Relaxed point defects in ZnHf3N2 (P63/mmc)

Each is one defect in a periodic cell, named by the atoms that it adds and removes. Nearby atoms may have rearranged, and its site needn't be the most stable one. Unless it was free, the lattice is the bulk crystal's, which may come from another functional.

One interstitial He atom (HeHf42N28Zn14), relaxed in r2SCAN with the lattice free:
85
Lattice="-6.3976 -5.5405 0 -7.9969 2.7702 0 0 0 -19.2441" pbc="T T T"
N -7.975 -4.609 -17.973
N -6.405 -1.883 -17.973
N -3.209 -1.869 -17.98
N -12.826 -1.835 -17.972
N -9.586 -1.848 -17.98
N -8.014 0.93 -17.98
N -4.804 0.918 -17.994
Hf -9.609 -3.702 -16.711
Hf -11.184 -0.953 -16.669
Hf -7.991 -0.902 -16.669
Hf -4.803 -0.922 -16.711
Hf -1.634 -0.932 -16.669
Hf -6.398 1.837 -16.711
Hf -6.404 -3.699 -16.609
He -6.405 -3.701 -14.438
Zn -11.322 -2.865 -14.438
Zn -8.615 -2.467 -14.438
Zn -4.233 -2.402 -14.438
Zn -6.266 -0.065 -14.438
Zn -9.604 -0.005 -14.438
Zn -3.221 0.142 -14.438
Zn -7.964 2.079 -14.438
Hf -6.404 -3.699 -12.268
Hf -9.609 -3.702 -12.166
Hf -11.184 -0.953 -12.208
Hf -7.991 -0.902 -12.208
Hf -4.803 -0.922 -12.165
Hf -1.634 -0.932 -12.207
Hf -6.398 1.837 -12.165
N -7.975 -4.609 -10.904
N -6.405 -1.883 -10.904
N -3.209 -1.869 -10.897
N -12.826 -1.835 -10.904
N -9.586 -1.848 -10.897
N -8.014 0.93 -10.897
N -4.804 0.918 -10.882
Hf -11.206 -2.777 -9.597
Hf -7.997 -2.775 -9.607
Hf -4.806 -2.781 -9.606
Hf -9.602 -0.006 -9.605
Hf -6.401 -0.009 -9.597
Hf -3.203 -0.001 -9.597
Hf -0.009 -0.001 -9.606
N -9.609 -3.699 -8.299
N -6.404 -3.699 -8.323
N -11.203 -0.933 -8.307
N -7.999 -0.928 -8.307
N -4.8 -0.924 -8.3
N -1.608 -0.926 -8.307
N -6.401 1.835 -8.299
Hf -7.998 -4.619 -7.015
Hf -12.806 -1.85 -7.015
Hf -6.402 -1.858 -7.015
Hf -3.204 -1.857 -7.021
Hf -9.598 -1.849 -7.02
Hf -8.007 0.919 -7.021
Hf -4.804 0.918 -6.982
Zn -7.998 -2.782 -4.816
Zn -4.812 -2.774 -4.816
Zn -11.201 -2.667 -4.816
Zn -6.5 -0.06 -4.816
Zn -3.111 -0.062 -4.816
Zn -9.602 -0.005 -4.816
Zn 0 -0.001 -4.816
Hf -7.998 -4.619 -2.618
Hf -12.806 -1.85 -2.617
Hf -6.402 -1.858 -2.617
Hf -3.204 -1.857 -2.612
Hf -9.598 -1.849 -2.612
Hf -8.007 0.919 -2.611
Hf -4.804 0.918 -2.65
N -9.609 -3.699 -1.333
N -6.404 -3.699 -1.309
N -11.203 -0.933 -1.325
N -7.999 -0.928 -1.325
N -4.8 -0.924 -1.333
N -1.608 -0.926 -1.325
N -6.401 1.835 -1.333
Hf -11.206 -2.777 -0.035
Hf -7.997 -2.775 -0.026
Hf -4.806 -2.781 -0.026
Hf -9.602 -0.006 -0.027
Hf -6.401 -0.009 -0.035
Hf -3.203 -0.001 -0.035
Hf -0.009 -0.001 -0.026

One interstitial B atom (BHf54N36Zn18), relaxed in r2SCAN with the lattice free:
109
Lattice="4.8268 8.3602 0 4.8268 -8.3602 0 0 0 -18.9207" pbc="T T T"
Hf 3.224 -5.583 -18.9
Hf 4.828 -2.805 -18.9
Hf 1.605 2.777 -18.9
N 4.828 0.917 -17.654
N 4.828 -4.657 -17.617
N 3.209 -1.895 -17.609
N 6.447 -1.895 -17.609
N 1.584 0.92 -17.609
N 8.072 0.92 -17.609
N 3.203 3.725 -17.609
N 6.453 3.725 -17.609
N 4.828 6.49 -17.603
Hf 1.625 -0.932 -16.391
Hf 4.828 -0.929 -16.446
Hf 8.03 -0.932 -16.391
Hf 3.23 1.839 -16.446
Hf 6.426 1.839 -16.446
Hf 4.828 4.615 -16.391
Hf 4.828 -6.45 -16.215
Hf 3.275 -3.76 -16.215
Hf 6.381 -3.76 -16.215
B 4.828 -4.657 -14.199
Zn 4.828 -2.461 -14.199
Zn 3.268 0.016 -14.199
Zn 6.388 0.016 -14.199
Zn 1.903 2.605 -14.199
Zn 7.753 2.605 -14.199
Zn 4.828 2.718 -14.199
Zn 3.363 5.644 -14.199
Zn 6.293 5.644 -14.199
Zn 4.828 8.182 -14.199
Hf 4.828 -6.45 -12.182
Hf 3.275 -3.76 -12.182
Hf 6.381 -3.76 -12.182
Hf 1.625 -0.932 -12.007
Hf 4.828 -0.929 -11.951
Hf 8.03 -0.932 -12.007
Hf 3.23 1.839 -11.951
Hf 6.426 1.839 -11.951
Hf 4.828 4.615 -12.007
N 4.828 -4.657 -10.78
N 3.209 -1.895 -10.788
N 6.447 -1.895 -10.788
N 1.584 0.92 -10.788
N 8.072 0.92 -10.788
N 3.203 3.725 -10.788
N 6.453 3.725 -10.788
N 4.828 6.49 -10.794
N 4.828 0.917 -10.743
Hf 3.224 -5.583 -9.498
Hf 1.62 -2.805 -9.472
Hf 4.828 -2.805 -9.498
Hf 0.001 0 -9.472
Hf 1.605 2.777 -9.498
Hf 3.209 5.555 -9.472
Hf 3.216 -0.014 -9.448
Hf 6.44 -0.014 -9.448
Hf 4.828 2.778 -9.448
N 4.828 -6.501 -8.187
N 3.231 -3.735 -8.187
N 6.425 -3.735 -8.187
N 4.828 -0.963 -8.157
N 1.612 -0.94 -8.176
N 8.044 -0.94 -8.176
N 3.2 1.857 -8.157
N 6.456 1.857 -8.157
N 4.828 4.631 -8.176
Hf 4.828 0.917 -6.959
Hf 4.828 -4.657 -6.937
Hf 3.209 -1.868 -6.924
Hf 6.447 -1.868 -6.924
Hf 1.607 0.906 -6.924
Hf 8.049 0.906 -6.924
Hf 3.226 3.711 -6.924
Hf 6.429 3.711 -6.924
Hf 4.828 6.49 -6.946
Zn 3.244 -5.572 -4.738
Zn 6.412 -5.572 -4.738
Zn 4.828 -2.827 -4.738
Zn 3.258 0.01 -4.738
Zn 6.398 0.01 -4.738
Zn 4.828 2.729 -4.738
Zn 3.285 5.599 -4.738
Zn 6.371 5.599 -4.738
Zn 4.828 8.272 -4.738
Hf 3.209 -1.868 -2.553
Hf 6.447 -1.868 -2.553
Hf 1.607 0.906 -2.553
Hf 8.049 0.906 -2.553
Hf 3.226 3.711 -2.553
Hf 6.429 3.711 -2.553
Hf 4.828 -4.657 -2.54
Hf 4.828 0.917 -2.518
Hf 4.828 6.49 -2.53
N 4.828 -6.501 -1.29
N 3.231 -3.735 -1.29
N 6.425 -3.735 -1.29
N 4.828 -0.963 -1.319
N 1.612 -0.94 -1.301
N 8.044 -0.94 -1.301
N 3.2 1.857 -1.319
N 6.456 1.857 -1.319
N 4.828 4.631 -1.301
Hf 1.62 -2.805 -0.004
Hf 0.001 0 -0.004
Hf 3.216 -0.014 -0.029
Hf 6.44 -0.014 -0.029
Hf 4.828 2.778 -0.029
Hf 3.209 5.555 -0.004

One interstitial H atom (HHf54N36Zn18), relaxed in r2SCAN with the lattice free:
109
Lattice="4.8145 8.339 0 4.8145 -8.339 0 0 0 -19.0268" pbc="T T T"
Hf 1.629 -2.769 -19.021
Hf 4.809 -2.769 -19.021
Hf 3.219 -0.015 -19.021
Hf 1.632 2.791 -19.022
Hf 4.806 2.791 -19.022
Hf 3.219 5.541 -19.022
N 4.822 -4.635 -17.723
N 3.219 -1.851 -17.726
N 6.431 -1.848 -17.723
N 1.61 0.929 -17.723
N 4.828 0.929 -17.723
N 8.033 0.928 -17.726
N 3.219 3.708 -17.717
N 6.43 3.704 -17.723
N 4.821 6.491 -17.723
Hf 4.82 -6.486 -16.473
Hf 3.219 -3.694 -16.466
Hf 6.431 -3.706 -16.471
Hf 1.623 -0.93 -16.466
Hf 4.815 -0.93 -16.466
Hf 8.033 -0.921 -16.473
Hf 3.219 1.858 -16.471
Hf 6.432 1.853 -16.473
Hf 4.821 4.633 -16.471
Zn 6.409 -5.569 -14.277
Zn 3.219 -5.541 -14.277
Zn 4.842 -2.789 -14.277
Zn 8.033 -2.756 -14.277
Zn 0.024 -0.007 -14.277
Zn 3.219 0.023 -14.277
Zn 6.414 -0.007 -14.277
Zn 4.843 2.77 -14.277
Zn 6.41 5.55 -14.277
Hf 4.82 -6.486 -12.081
Hf 3.219 -3.694 -12.088
Hf 6.431 -3.706 -12.083
Hf 1.623 -0.93 -12.088
Hf 4.815 -0.93 -12.088
Hf 8.033 -0.921 -12.081
Hf 3.219 1.858 -12.083
Hf 6.432 1.853 -12.081
Hf 4.821 4.633 -12.083
N 4.822 -4.635 -10.831
N 3.219 -1.851 -10.828
N 6.431 -1.848 -10.831
N 1.61 0.929 -10.831
N 4.828 0.929 -10.831
N 8.033 0.928 -10.827
N 3.219 3.708 -10.837
N 6.43 3.704 -10.831
N 4.821 6.491 -10.831
Hf 1.629 -2.769 -9.533
Hf 4.809 -2.769 -9.533
Hf 3.219 -0.015 -9.533
Hf 6.447 0.012 -9.522
Hf 9.62 0.012 -9.522
Hf 1.632 2.791 -9.532
Hf 4.806 2.791 -9.532
Hf 8.033 2.76 -9.522
Hf 3.219 5.541 -9.532
N 4.794 -6.501 -8.219
N 3.219 -3.679 -8.225
N 6.447 -3.715 -8.224
N 1.637 -0.938 -8.225
N 4.801 -0.938 -8.225
N 8.033 -0.89 -8.219
N 6.458 1.837 -8.219
N 3.219 1.876 -8.224
N 4.805 4.624 -8.224
Hf 4.825 -4.636 -7.027
Hf 6.433 -1.85 -7.027
Hf 1.61 0.932 -7.027
Hf 4.827 0.932 -7.027
Hf 6.427 3.703 -7.027
Hf 4.819 6.489 -7.027
Hf 3.219 -1.851 -6.801
Hf 3.219 3.708 -6.824
Hf 8.033 0.928 -6.686
Zn 6.109 -5.742 -4.764
Zn 3.219 -5.008 -4.764
Zn 5.186 -2.987 -4.764
Zn 8.033 -2.409 -4.764
Zn 0.485 -0.273 -4.764
Zn 5.953 -0.273 -4.764
Zn 3.219 0.421 -4.764
H 8.033 0.928 -4.764
Zn 5.143 2.597 -4.764
Zn 6.066 5.352 -4.764
Hf 8.033 0.928 -2.841
Hf 3.219 -1.851 -2.726
Hf 3.219 3.708 -2.703
Hf 4.825 -4.636 -2.5
Hf 6.433 -1.85 -2.5
Hf 1.61 0.932 -2.5
Hf 4.827 0.932 -2.5
Hf 6.427 3.703 -2.5
Hf 4.819 6.489 -2.5
N 4.794 -6.501 -1.308
N 3.219 -3.679 -1.302
N 6.447 -3.715 -1.304
N 1.637 -0.938 -1.303
N 4.801 -0.938 -1.303
N 8.033 -0.89 -1.308
N 6.458 1.837 -1.308
N 3.219 1.876 -1.304
N 4.805 4.624 -1.304
Hf 6.447 0.012 -0.005
Hf 9.62 0.012 -0.005
Hf 8.033 2.76 -0.005

One interstitial O atom (Hf54N36OZn18), relaxed in r2SCAN with the lattice free:
109
Lattice="4.8025 8.3181 0 4.8057 -8.32 0.0146 -0.029 0.0167 -19.1981" pbc="T T T"
Hf 3.189 -5.551 -19.159
Hf 1.59 -2.754 -19.178
Hf 4.767 -2.753 -19.16
Hf 3.18 -0.001 -19.178
Hf 6.401 0.013 -19.159
Hf 1.592 2.794 -19.182
Hf 4.768 2.792 -19.158
Hf 3.179 5.541 -19.182
N 4.782 -4.616 -17.881
N 3.18 -1.837 -17.882
N 6.388 -1.835 -17.881
N 1.568 0.938 -17.875
N 4.778 0.93 -17.864
N 7.992 0.93 -17.864
N 3.172 3.713 -17.873
N 6.385 3.714 -17.864
N 4.773 6.49 -17.875
Hf 4.772 -6.458 -16.586
Hf 3.179 -3.673 -16.594
Hf 6.381 -3.685 -16.598
Hf 1.59 -0.919 -16.615
Hf 4.77 -0.917 -16.594
Hf 7.978 -0.905 -16.586
Hf 3.181 1.867 -16.605
Hf 6.378 1.862 -16.623
Hf 4.775 4.629 -16.605
Zn 6.378 -5.501 -14.401
Zn 4.792 -2.768 -14.399
Zn 7.952 -2.774 -14.401
Zn 0.036 -0.021 -14.42
Zn 3.17 0.014 -14.399
Zn 6.328 0.049 -14.4
Zn 4.81 2.768 -14.39
Zn 7.923 2.812 -14.4
Zn 6.375 5.565 -14.399
Hf 4.768 -6.459 -12.226
Hf 3.175 -3.68 -12.191
Hf 6.379 -3.684 -12.206
Hf 1.57 -0.907 -12.205
Hf 4.774 -0.91 -12.191
Hf 7.976 -0.901 -12.226
Hf 3.162 1.87 -12.193
Hf 6.383 1.86 -12.167
Hf 4.763 4.644 -12.193
N 4.753 0.942 -10.95
N 6.363 3.729 -10.95
N 4.778 -4.61 -10.924
N 3.162 -1.826 -10.933
N 6.381 -1.834 -10.924
N 1.567 0.939 -10.922
N 7.983 0.936 -10.932
N 3.167 3.716 -10.938
N 4.772 6.49 -10.922
Hf 6.376 0.024 -9.664
Hf 7.97 2.783 -9.664
Hf 6.382 -5.52 -9.638
Hf 7.971 -2.768 -9.638
Hf 1.581 -2.746 -9.616
Hf 4.757 -2.747 -9.632
Hf 3.168 0.003 -9.616
Hf 9.555 0.028 -9.635
Hf 4.754 2.8 -9.631
N 4.756 -6.467 -8.319
N 3.187 -3.661 -8.336
N 6.404 -3.698 -8.319
N 1.553 -0.897 -8.334
N 4.763 -0.931 -8.336
N 7.978 -0.886 -8.319
N 6.403 1.848 -8.349
N 3.134 1.886 -8.335
N 4.736 4.659 -8.335
Hf 4.767 -4.588 -7.1
Hf 6.356 -1.836 -7.1
Hf 4.778 0.943 -7.146
Hf 6.374 3.708 -7.146
Hf 1.59 0.918 -7.012
Hf 4.802 6.481 -7.012
Hf 3.16 -1.825 -6.883
Hf 7.91 0.978 -6.919
Hf 3.226 3.682 -6.923
O 9.487 0.067 -6.06
Zn 6.198 -5.493 -4.779
Zn 3.209 -5.021 -4.809
Zn 5.021 -2.899 -4.802
Zn 7.855 -2.622 -4.779
Zn 5.953 -0.27 -4.809
Zn 3.294 0.863 -4.792
Zn 5.427 2.411 -4.805
Zn 5.701 5.033 -4.792
Zn 1.388 -0.802 -4.709
Hf 3.183 -1.838 -2.72
Hf 7.995 0.929 -2.71
Hf 3.269 3.657 -2.681
Hf 4.808 -4.635 -2.526
Hf 6.418 -1.848 -2.526
Hf 1.601 0.915 -2.527
Hf 4.827 0.91 -2.465
Hf 6.427 3.682 -2.465
Hf 4.81 6.473 -2.527
N 4.795 -6.471 -1.27
N 3.229 -3.675 -1.271
N 6.429 -3.712 -1.279
N 4.797 -0.96 -1.271
N 1.623 -0.938 -1.255
N 8.001 -0.919 -1.27
N 6.448 1.822 -1.268
N 3.202 1.854 -1.274
N 4.797 4.617 -1.274
Hf 9.596 0.004 0.004

One interstitial F atom (FHf54N36Zn18), relaxed in r2SCAN with the lattice free:
109
Lattice="4.8052 8.3228 0 4.8052 -8.3228 0 0 0 -19.1764" pbc="T T T"
Hf 0.014 0.012 -19.153
Hf 3.181 0.012 -19.153
Hf 1.598 2.755 -19.153
Hf 4.817 -2.763 -19.145
Hf 7.988 -2.763 -19.145
Hf 6.403 -0.017 -19.145
Hf 4.819 2.787 -19.138
Hf 7.986 2.787 -19.138
Hf 6.403 5.529 -19.138
N 4.807 -4.622 -17.848
N 3.202 -1.843 -17.848
N 6.403 -1.848 -17.846
N 1.598 0.926 -17.845
N 4.798 0.922 -17.848
N 8.008 0.922 -17.848
N 3.194 3.7 -17.848
N 6.403 3.701 -17.841
N 4.798 6.48 -17.848
Hf 4.803 -6.473 -16.586
Hf 3.191 -3.702 -16.579
Hf 6.403 -3.687 -16.573
Hf 1.598 -0.92 -16.586
Hf 4.81 -0.928 -16.573
Hf 7.995 -0.928 -16.573
Hf 3.197 1.85 -16.586
Hf 6.403 1.861 -16.579
Hf 4.809 4.621 -16.579
Zn 3.227 -5.563 -14.381
Zn 6.403 -5.54 -14.381
Zn 4.776 -2.787 -14.381
Zn 1.598 -2.741 -14.381
Zn 3.205 -0.002 -14.381
Zn 6.403 0.03 -14.381
Zn 9.6 -0.002 -14.381
Zn 4.773 2.76 -14.381
Zn 3.224 5.536 -14.381
Hf 4.803 -6.473 -12.176
Hf 3.191 -3.702 -12.183
Hf 6.403 -3.687 -12.189
Hf 1.598 -0.92 -12.176
Hf 4.81 -0.928 -12.189
Hf 7.995 -0.928 -12.189
Hf 3.197 1.85 -12.176
Hf 6.403 1.861 -12.183
Hf 4.809 4.621 -12.183
N 4.807 -4.622 -10.914
N 3.202 -1.843 -10.914
N 6.403 -1.848 -10.916
N 1.598 0.926 -10.917
N 4.798 0.922 -10.914
N 8.008 0.922 -10.914
N 3.194 3.7 -10.914
N 6.403 3.701 -10.921
N 4.798 6.48 -10.914
Hf 4.817 -2.763 -9.617
Hf 7.988 -2.763 -9.617
Hf 0.014 0.012 -9.609
Hf 3.181 0.012 -9.609
Hf 6.403 -0.017 -9.617
Hf 1.598 2.755 -9.609
Hf 4.819 2.787 -9.624
Hf 7.986 2.787 -9.624
Hf 6.403 5.529 -9.624
N 4.821 -6.483 -8.32
N 3.182 -3.707 -8.311
N 6.403 -3.67 -8.322
N 1.598 -0.899 -8.32
N 4.825 -0.937 -8.322
N 7.981 -0.937 -8.322
N 3.179 1.839 -8.32
N 6.403 1.871 -8.311
N 4.818 4.616 -8.311
Hf 4.809 -4.627 -7.096
Hf 3.199 -1.838 -7.096
Hf 4.793 0.922 -7.096
Hf 8.013 0.922 -7.096
Hf 3.191 3.696 -7.096
Hf 4.801 6.484 -7.096
Hf 6.403 3.701 -6.902
Hf 6.403 -1.848 -6.831
Hf 1.598 0.926 -6.813
Zn 3.555 -5.752 -4.793
Zn 6.403 -4.603 -4.793
Zn 4.281 -3.073 -4.793
Zn 1.598 -2.362 -4.793
Zn 4.017 -0.47 -4.793
Zn 8.789 -0.47 -4.793
Zn 6.403 0.602 -4.793
F 1.598 0.926 -4.793
Zn 4.446 2.571 -4.793
Zn 3.719 5.25 -4.793
Hf 6.403 -1.848 -2.755
Hf 1.598 0.926 -2.773
Hf 6.403 3.701 -2.683
Hf 4.809 -4.627 -2.489
Hf 3.199 -1.838 -2.489
Hf 4.793 0.922 -2.489
Hf 8.013 0.922 -2.489
Hf 3.191 3.696 -2.489
Hf 4.801 6.484 -2.489
N 4.821 -6.483 -1.266
N 3.182 -3.707 -1.275
N 6.403 -3.67 -1.264
N 1.598 -0.899 -1.266
N 4.825 -0.937 -1.264
N 7.981 -0.937 -1.264
N 3.179 1.839 -1.266
N 6.403 1.871 -1.275
N 4.818 4.616 -1.275

One interstitial C atom (CHf54N36Zn18), relaxed in r2SCAN with the lattice free:
109
Lattice="-4.8162 -8.3429 0 -9.6323 0 0 0 0 -18.9645" pbc="T T T"
Hf -6.405 -5.58 -18.95
Hf -3.225 -5.58 -18.95
Hf -4.815 -2.784 -18.945
N -12.879 -7.414 -17.656
N -9.631 -7.44 -17.693
N -6.383 -7.414 -17.656
N -11.241 -4.619 -17.66
N -8.022 -4.619 -17.66
N -9.631 -1.889 -17.65
N -6.411 -1.878 -17.65
N -3.219 -1.878 -17.65
N -4.815 -4.676 -17.631
Hf -11.241 -6.507 -16.502
Hf -8.022 -6.507 -16.502
Hf -8.021 -0.922 -16.471
Hf -1.609 -0.922 -16.471
Hf -4.815 -0.92 -16.356
Hf -9.631 -3.738 -16.314
Hf -6.385 -3.73 -16.332
Hf -3.245 -3.73 -16.332
Hf -4.815 -6.411 -16.081
Zn -11.466 -8.206 -14.232
Zn -7.796 -8.206 -14.232
Zn -9.631 -5.995 -14.232
Zn -12.285 -5.447 -14.232
Zn -6.977 -5.447 -14.232
C -4.815 -4.936 -14.232
Zn -4.815 -2.685 -14.232
Zn -7.911 -2.617 -14.232
Zn -1.719 -2.617 -14.232
Zn -9.631 -0.426 -14.232
Hf -4.815 -6.411 -12.383
Hf -9.631 -3.738 -12.149
Hf -6.385 -3.73 -12.131
Hf -3.245 -3.73 -12.131
Hf -4.815 -0.92 -12.107
Hf -11.241 -6.507 -11.961
Hf -8.022 -6.507 -11.961
Hf -8.021 -0.922 -11.992
Hf -1.609 -0.922 -11.992
N -12.879 -7.414 -10.807
N -9.631 -7.44 -10.771
N -6.383 -7.414 -10.807
N -4.815 -4.676 -10.832
N -11.241 -4.619 -10.803
N -8.022 -4.619 -10.803
N -9.631 -1.889 -10.813
N -6.411 -1.878 -10.813
N -3.219 -1.878 -10.813
Hf -4.815 -8.332 -9.491
Hf -9.631 -5.56 -9.482
Hf -6.405 -5.58 -9.513
Hf -3.225 -5.58 -9.513
Hf -11.233 -2.803 -9.498
Hf -8.03 -2.803 -9.498
Hf -4.815 -2.784 -9.518
Hf -6.408 -0.024 -9.471
Hf -3.223 -0.024 -9.471
N -11.248 -6.495 -8.192
N -8.014 -6.495 -8.192
N -4.815 -6.491 -8.207
N -9.631 -3.722 -8.197
N -6.412 -3.722 -8.214
N -3.218 -3.722 -8.214
N -4.815 -0.959 -8.185
N -8.02 -0.94 -8.198
N -1.61 -0.94 -8.198
Hf -9.631 -7.43 -6.964
Hf -4.815 -4.654 -6.958
Hf -9.631 -1.867 -6.956
Hf -12.849 -7.435 -6.944
Hf -6.413 -7.435 -6.944
Hf -11.231 -4.643 -6.938
Hf -8.031 -4.643 -6.938
Hf -6.424 -1.866 -6.937
Hf -3.206 -1.866 -6.937
Zn -11.228 -8.329 -4.749
Zn -8.034 -8.329 -4.749
Zn -9.631 -5.609 -4.749
Zn -6.411 -5.563 -4.749
Zn -3.219 -5.563 -4.749
Zn -11.191 -2.764 -4.749
Zn -8.072 -2.764 -4.749
Zn -4.815 -2.842 -4.749
Zn -9.631 -0.078 -4.749
Hf -12.849 -7.435 -2.555
Hf -6.413 -7.435 -2.555
Hf -11.231 -4.643 -2.561
Hf -8.031 -4.643 -2.561
Hf -6.424 -1.866 -2.562
Hf -3.206 -1.866 -2.562
Hf -9.631 -7.43 -2.534
Hf -4.815 -4.654 -2.541
Hf -9.631 -1.867 -2.543
N -11.248 -6.495 -1.306
N -8.014 -6.495 -1.306
N -4.815 -6.491 -1.292
N -9.631 -3.722 -1.302
N -6.412 -3.722 -1.285
N -3.218 -3.722 -1.285
N -4.815 -0.959 -1.313
N -8.02 -0.94 -1.301
N -1.61 -0.94 -1.301
Hf -4.815 -8.332 -0.008
Hf -9.631 -5.56 -0.016
Hf -11.233 -2.803 -0.001
Hf -8.03 -2.803 -0.001
Hf -6.408 -0.024 -0.027
Hf -3.223 -0.024 -0.027
